Relaxed crystal structures

PmRhAs (I41md), relaxed in r2SCAN:
{"group": "I4_1md", "cell": {"a": 4.093, "c": 14.93}, "sites": [["Pm", "4a", 0, 0, 0], ["Rh", "4a", 0, 0, 0.4165], ["As", "4a", 0, 0, 0.5799]]}

AcRhSb (Pnma), relaxed in r2SCAN:
{"group": "Pnma", "cell": {"a": 7.904, "b": 4.782, "c": 8.014}, "sites": [["Ac", "4c", 0.0187, 0.25, 0.6971], ["Rh", "4c", 0.3072, 0.25, 0.4142], ["Sb", "4c", 0.1836, 0.25, 0.0884]]}

YRhAs (Pnma), no spin, relaxed in r2SCAN:
{"group": "Pnma", "cell": {"a": 6.921, "b": 4.229, "c": 7.611}, "sites": [["Y", "4c", -0.0052, 0.25, 0.6993], ["Rh", "4c", 0.3165, 0.25, 0.4215], ["As", "4c", 0.2071, 0.25, 0.0993]]}

AcRhN (P42/mmc), relaxed in r2SCAN:
{"group": "P4_2/mmc", "cell": {"a": 3.882, "c": 7.727}, "sites": [["Ac", "2e", 0, 0, 0.25], ["Rh", "2b", 0.5, 0.5, 0], ["N", "2c", 0, 0.5, 0]]}

AcRhN (P4/mmm), relaxed in r2SCAN:
{"group": "P4/mmm", "cell": {"a": 3.9, "c": 3.857}, "sites": [["Ac", "1a", 0, 0, 0], ["Rh", "1d", 0.5, 0.5, 0.5], ["N", "1c", 0.5, 0.5, 0]]}

AcRhSb (P-6m2), no spin, relaxed in r2SCAN:
{"group": "P-6m2", "cell": {"a": 4.56, "c": 4.505}, "sites": [["Ac", "1a", 0, 0, 0], ["Rh", "1d", "1/3", "2/3", 0.5], ["Sb", "1f", "2/3", "1/3", 0.5]]}

YRhSb (Pnma), relaxed in r2SCAN:
{"group": "Pnma", "cell": {"a": 7.183, "b": 4.532, "c": 7.828}, "sites": [["Y", "4c", 0.0091, 0.25, 0.7016], ["Rh", "4c", 0.3053, 0.25, 0.4177], ["Sb", "4c", 0.1934, 0.25, 0.0922]]}
